Relaxed surfaces of TiGe3Co4 (P4/mmm)

Miller indices refer to the conventional cell with roughly a = 4.1 Å, c = 5.8 Å. A slab's termination, or an adsorbate's site, needn't be the most stable one. Unless it was free, the lattice is the bulk crystal's, which may come from another functional.

A (112) slab with O added as an adsorbate (Co40Ge30OTi10, net moment 34.2 μB), relaxed in r2SCAN with the first 48 atoms held:
81
Lattice="5.8161 8.1787 0 -5.8161 8.1787 0 0 0 22.9027" pbc="T T F"
Ge 0 8.082 5.916
Ge 0 16.26 5.916
Ge -2.908 8.205 6.048
Ge 2.908 8.205 6.048
Ge -2.908 12.105 5.987
Ge 2.908 12.105 5.987
Ti 0 4.054 6.113
Ti 0 12.233 6.113
Co -4.23 6.111 6.267
Co -1.587 6.111 6.267
Co 1.587 6.111 6.267
Co 4.23 6.111 6.267
Co -4.416 10.134 6.26
Co -1.4 10.134 6.26
Co 1.4 10.134 6.26
Co 4.416 10.134 6.26
Ge 0 6.105 8.087
Ge 0 14.284 8.087
Ge 0 1.915 8.188
Co -1.421 4.028 8.171
Co 1.421 4.028 8.171
Ge -2.908 6.037 8.207
Ge 2.908 6.037 8.207
Co -4.349 8.07 8.184
Co -1.467 8.07 8.184
Co 1.467 8.07 8.184
Co 4.349 8.07 8.184
Ti -2.908 10.144 8.156
Ge 0 10.094 8.188
Ti 2.908 10.144 8.156
Co -1.421 12.206 8.171
Co 1.421 12.206 8.171
Ge 0 3.996 10.201
Co -1.443 6.008 10.158
Co 1.443 6.008 10.158
Ge -2.908 8.085 10.201
Ti 0 8.085 10.201
Ge 2.908 8.085 10.201
Co -4.373 10.162 10.245
Co -1.443 10.162 10.245
Co 1.443 10.162 10.245
Co 4.373 10.162 10.245
Ge -2.908 12.175 10.201
Ge 0 12.175 10.201
Ge 2.908 12.175 10.201
Co -1.443 14.187 10.158
Co 1.443 14.187 10.158
Ti 0 16.264 10.201
Co -1.426 3.96 12.246
Ti -2.902 6.034 12.234
Ti 2.902 6.029 12.233
Ge 0.002 6.082 12.235
Co -4.349 8.128 12.242
Co -1.475 8.111 12.219
Co 1.477 8.103 12.222
Co 4.343 8.125 12.247
Ge 2.932 10.137 12.242
Co -1.428 12.121 12.225
Co 1.424 12.137 12.22
Ge -0.003 14.248 12.213
Ge -0.001 1.909 12.273
Co 1.436 3.942 12.253
Ge -2.927 10.131 12.262
Ge 0.004 10.062 12.298
Co 1.562 10.063 14.136
Co -1.445 14.198 14.124
Co 1.425 14.207 14.131
Co -1.446 6.089 14.162
Co 1.46 6.075 14.15
Co -1.525 10.041 14.171
Co -4.366 10.033 14.301
Co 4.334 10.053 14.28
Ti 0.009 12.113 14.278
Ti -0.008 4.048 14.355
Ge -2.928 8.005 14.356
Ge 2.915 7.996 14.405
Ge -2.86 12.224 14.385
Ge 2.864 12.247 14.394
Ge 0.04 8.09 14.481
Ge -0.027 16.106 14.452
O -0.008 2.605 15.417

A (112) slab with O added as an adsorbate (Co40Ge30OTi10, net moment 34 μB), relaxed in r2SCAN with the first 48 atoms held:
81
Lattice="5.8161 8.1787 0 -5.8161 8.1787 0 0 0 22.9027" pbc="T T F"
Ge 0 8.082 5.916
Ge 0 16.26 5.916
Ge -2.908 8.205 6.048
Ge 2.908 8.205 6.048
Ge -2.908 12.105 5.987
Ge 2.908 12.105 5.987
Ti 0 4.054 6.113
Ti 0 12.233 6.113
Co -4.23 6.111 6.267
Co -1.587 6.111 6.267
Co 1.587 6.111 6.267
Co 4.23 6.111 6.267
Co -4.416 10.134 6.26
Co -1.4 10.134 6.26
Co 1.4 10.134 6.26
Co 4.416 10.134 6.26
Ge 0 6.105 8.087
Ge 0 14.284 8.087
Ge 0 1.915 8.188
Co -1.421 4.028 8.171
Co 1.421 4.028 8.171
Ge -2.908 6.037 8.207
Ge 2.908 6.037 8.207
Co -4.349 8.07 8.184
Co -1.467 8.07 8.184
Co 1.467 8.07 8.184
Co 4.349 8.07 8.184
Ti -2.908 10.144 8.156
Ge 0 10.094 8.188
Ti 2.908 10.144 8.156
Co -1.421 12.206 8.171
Co 1.421 12.206 8.171
Ge 0 3.996 10.201
Co -1.443 6.008 10.158
Co 1.443 6.008 10.158
Ge -2.908 8.085 10.201
Ti 0 8.085 10.201
Ge 2.908 8.085 10.201
Co -4.373 10.162 10.245
Co -1.443 10.162 10.245
Co 1.443 10.162 10.245
Co 4.373 10.162 10.245
Ge -2.908 12.175 10.201
Ge 0 12.175 10.201
Ge 2.908 12.175 10.201
Co -1.443 14.187 10.158
Co 1.443 14.187 10.158
Ti 0 16.264 10.201
Co -1.416 3.96 12.245
Co 1.415 3.959 12.244
Ge -0.001 6.069 12.222
Co -4.343 8.09 12.222
Co -1.465 8.089 12.225
Co 1.465 8.089 12.225
Co 4.342 8.09 12.222
Ge -2.905 10.127 12.174
Ge 2.905 10.126 12.173
Co -1.416 12.15 12.22
Co 1.415 12.151 12.22
Ge 0 14.261 12.206
Ge -0.001 1.868 12.321
Ti -2.896 6.025 12.256
Ti 2.895 6.025 12.256
Ge 0 10.068 12.31
Co -4.188 10.042 14.128
Co 4.186 10.042 14.127
Co -1.611 10.073 14.13
Co 1.612 10.076 14.13
Co -1.385 14.211 14.141
Co 1.384 14.212 14.141
Co -1.332 6.083 14.245
Co 1.327 6.086 14.243
Ti 0 12.135 14.281
Ti 0 3.816 14.372
Ge -2.897 7.942 14.36
Ge 2.896 7.941 14.363
Ge -2.868 12.238 14.351
Ge 2.867 12.239 14.351
Ge 0.003 8.27 14.489
Ge -0.002 16.267 14.48
O -0.002 5.218 15.46
